Relaxed surfaces of Lu3Hf2N5 (I4/mmm)

Miller indices refer to the conventional cell with roughly a = 3.3 Å, c = 23.1 Å. A slab's termination, or an adsorbate's site, needn't be the most stable one. Unless it was free, the lattice is the bulk crystal's, which may come from another functional.

A (001) slab (2 Hf, 3 Lu and 5 N atoms), relaxed in r2SCAN:
10
Lattice="3.279 0 0 0 3.279 0 0 0 24.4774" pbc="T T F"
Lu 0 0 7.681
N 1.639 1.639 7.737
N 0 0 9.898
Hf 1.639 1.639 9.981
Lu 0 0 12.239
N 1.639 1.639 12.239
Hf 1.639 1.639 14.497
N 0 0 14.579
N 1.639 1.639 16.74
Lu 0 0 16.796

A (001) slab with H added as an adsorbate (1 H, 8 Hf, 12 Lu and 20 N atoms), relaxed in r2SCAN with the first 24 atoms held:
41
Lattice="6.5579 0 0 0 6.5579 0 0 0 24.4774" pbc="T T F"
Lu 0 0 6.431
Lu 3.279 0 6.431
Lu 0 3.279 6.431
Lu 3.279 3.279 6.431
N 1.639 1.639 6.487
N 4.918 1.639 6.487
N 1.639 4.918 6.487
N 4.918 4.918 6.487
N 0 0 8.648
N 3.279 0 8.648
N 0 3.279 8.648
N 3.279 3.279 8.648
Hf 1.639 1.639 8.731
Hf 4.918 1.639 8.731
Hf 1.639 4.918 8.731
Hf 4.918 4.918 8.731
Lu 0 0 10.989
Lu 3.279 0 10.989
N 1.639 1.639 10.989
N 4.918 1.639 10.989
Lu 0 3.279 10.989
Lu 3.279 3.279 10.989
N 1.639 4.918 10.989
N 4.918 4.918 10.989
N 3.279 0.017 13.316
Hf 1.601 1.639 13.291
Hf 4.957 1.639 13.291
N 3.279 3.262 13.316
Hf 1.61 4.918 13.277
Hf 4.947 4.918 13.277
N 0 -0.001 13.352
N 0 3.28 13.352
N 1.705 4.918 15.377
N 4.853 4.918 15.377
Lu 3.279 0 15.536
N 1.625 1.639 15.503
N 4.933 1.639 15.503
Lu 3.279 3.279 15.536
Lu 0 3.346 15.737
Lu 0 6.491 15.737
H 0 4.918 17.36

A (001) slab with H added as an adsorbate (1 H, 8 Hf, 12 Lu and 20 N atoms), relaxed in r2SCAN with the first 24 atoms held:
41
Lattice="6.5579 0 0 0 6.5579 0 0 0 24.4774" pbc="T T F"
Lu 0 0 6.431
Lu 3.279 0 6.431
Lu 0 3.279 6.431
Lu 3.279 3.279 6.431
N 1.639 1.639 6.487
N 4.918 1.639 6.487
N 1.639 4.918 6.487
N 4.918 4.918 6.487
N 0 0 8.648
N 3.279 0 8.648
N 0 3.279 8.648
N 3.279 3.279 8.648
Hf 1.639 1.639 8.731
Hf 4.918 1.639 8.731
Hf 1.639 4.918 8.731
Hf 4.918 4.918 8.731
Lu 0 0 10.989
Lu 3.279 0 10.989
N 1.639 1.639 10.989
N 4.918 1.639 10.989
Lu 0 3.279 10.989
Lu 3.279 3.279 10.989
N 1.639 4.918 10.989
N 4.918 4.918 10.989
N 0 0 13.313
N 3.279 0 13.344
Hf 1.616 1.616 13.286
Hf 4.942 1.616 13.286
N 0 3.279 13.344
N 3.279 3.279 13.319
Hf 1.616 4.942 13.286
Hf 4.942 4.942 13.286
N 1.65 1.65 15.446
N 4.908 1.65 15.446
N 1.65 4.908 15.446
N 4.908 4.908 15.446
Lu 3.279 3.279 15.546
Lu 3.279 0 15.599
Lu 0 3.279 15.599
Lu 0 0 15.804
H 0 0 17.814
